Relaxed structures: P63/mmc Ho(0001) on Fddd TiSi2(001)

7 cells of Ho(0001) on 4 of TiSi2(001), with [5-4-10] along [110]; the film is strained by +0.5% and −0.1% in the plane and −0.1% along its normal. The learned potential PET-MAD placed the film on the substrate, for up to three pairs of terminations. DFT then relaxed up to 6 Å on each side of the interface, with the rest of the substrate held and the rest of the film rigid, and the same atoms of each slab alone.

The interface (Ho35Si48Ti24), relaxed in r2SCAN+rVV10:
107
Lattice="9.513 0 0 4.7149 8.2623 0 0 0 38.4" pbc="T T F"
Si 2.381 1.488 6.95
Si 7.138 1.488 6.95
Ti 7.11 4.13 6.928
Ti 11.866 4.13 6.928
Si 4.739 5.619 6.95
Si 9.495 5.619 6.95
Ti 9.467 8.261 6.928
Ti 14.224 8.261 6.928
Si 4.732 2.642 6.952
Si 9.489 2.642 6.952
Si 7.09 6.773 6.952
Si 11.846 6.773 6.952
Ti 2.377 -0.001 9.031
Ti 7.134 -0.001 9.031
Ti 4.735 4.131 9.031
Ti 9.491 4.131 9.031
Si 4.777 1.376 9.058
Si 9.534 1.376 9.058
Si 2.334 2.752 9.057
Si 7.091 2.752 9.057
Si 7.135 5.507 9.058
Si 11.891 5.507 9.058
Si 4.692 6.883 9.057
Si 9.448 6.883 9.057
Si 1.158 0.661 11.163
Si 5.915 0.661 11.163
Ti 3.556 2.065 11.166
Ti 8.313 2.065 11.166
Si 5.951 3.47 11.163
Si 10.708 3.47 11.163
Si 3.515 4.792 11.163
Si 8.272 4.792 11.163
Ti 5.913 6.197 11.166
Ti 10.67 6.197 11.166
Si 8.309 7.601 11.163
Si 13.065 7.601 11.163
Si 3.495 0.687 13.254
Si 8.293 0.663 13.307
Ti 5.946 2.056 13.275
Ti 10.669 2.075 13.289
Si 3.579 3.467 13.278
Si 8.331 3.471 13.338
Si 5.9 4.79 13.335
Si 10.647 4.795 13.279
Ti 3.555 6.188 13.287
Ti 8.28 6.207 13.275
Si 5.929 7.601 13.307
Si 10.731 7.577 13.255
Ti 4.755 0.004 15.258
Si 2.397 1.442 15.416
Si 4.733 2.817 15.357
Ti 11.872 4.137 15.417
Si 9.497 5.446 15.357
Si 11.827 6.83 15.417
Ti 9.512 0.006 15.468
Si 7.154 1.409 15.458
Si 9.455 2.683 15.481
Si 4.778 5.582 15.47
Si 7.072 6.86 15.454
Ti 7.116 4.135 15.565
Si 4.762 1.391 17.269
Si 9.497 6.87 17.266
Ti 2.506 0.077 17.491
Ti 9.422 4.08 17.542
Ti 4.782 4.184 17.528
Ti 11.761 8.186 17.5
Si 2.499 2.803 17.645
Si 11.712 5.459 17.667
Si 4.629 6.944 17.72
Si 9.593 1.279 17.782
Si 6.878 2.514 17.884
Si 7.356 5.782 17.864
Ho 4.455 1.887 19.906
Ho 9.752 6.433 19.915
Ho 7.873 0.884 20.128
Ho 10.635 2.858 20.099
Ho 3.604 5.454 20.122
Ho 6.228 7.54 20.056
Ho 7.042 4.177 20.26
Ho 8.371 8.143 22.818
Ho 9.799 1.016 22.935
Ho 3.04 3.407 22.937
Ho 9.153 4.588 22.919
Ho 11.774 6.961 22.935
Ho 6.396 2.206 22.968
Ho 5.7 5.784 22.985
Ho 7.767 0.649 25.681
Ho 4.364 1.829 25.681
Ho 10.473 3.01 25.681
Ho 7.07 4.19 25.681
Ho 3.667 5.37 25.681
Ho 9.776 6.551 25.681
Ho 6.373 7.731 25.681
Ho 9.803 1.042 28.552
Ho 6.4 2.222 28.552
Ho 2.996 3.403 28.552
Ho 9.106 4.583 28.552
Ho 5.702 5.763 28.552
Ho 11.812 6.944 28.552
Ho 8.409 8.124 28.552
Ho 7.754 0.657 31.304
Ho 4.351 1.837 31.304
Ho 10.46 3.018 31.304
Ho 7.057 4.198 31.304
Ho 3.653 5.378 31.304
Ho 9.763 6.559 31.304
Ho 6.359 7.739 31.304

The strained slab of P63/mmc Ho(0001) alone (Ho35), relaxed in r2SCAN+rVV10:
35
Lattice="9.513 0 0 4.7149 8.2623 0 0 0 25.6" pbc="T T F"
Ho 7.771 0.659 7.309
Ho 4.368 1.839 7.307
Ho 10.477 3.019 7.307
Ho 7.074 4.2 7.308
Ho 3.67 5.381 7.309
Ho 9.78 6.561 7.31
Ho 6.377 7.742 7.307
Ho 9.809 1.04 10.018
Ho 6.405 2.22 10.018
Ho 3.002 3.401 10.018
Ho 9.111 4.581 10.018
Ho 5.708 5.761 10.018
Ho 11.818 6.941 10.019
Ho 8.414 8.122 10.018
Ho 7.776 0.653 12.809
Ho 4.373 1.833 12.809
Ho 10.482 3.014 12.809
Ho 7.079 4.194 12.809
Ho 3.675 5.375 12.809
Ho 9.785 6.555 12.809
Ho 6.381 7.735 12.809
Ho 9.812 1.046 15.68
Ho 6.408 2.226 15.68
Ho 3.005 3.407 15.68
Ho 9.114 4.587 15.68
Ho 5.711 5.768 15.68
Ho 11.82 6.948 15.68
Ho 8.417 8.128 15.68
Ho 7.763 0.661 18.432
Ho 4.359 1.842 18.432
Ho 10.469 3.022 18.432
Ho 7.065 4.202 18.432
Ho 3.662 5.383 18.432
Ho 9.771 6.563 18.432
Ho 6.368 7.743 18.432
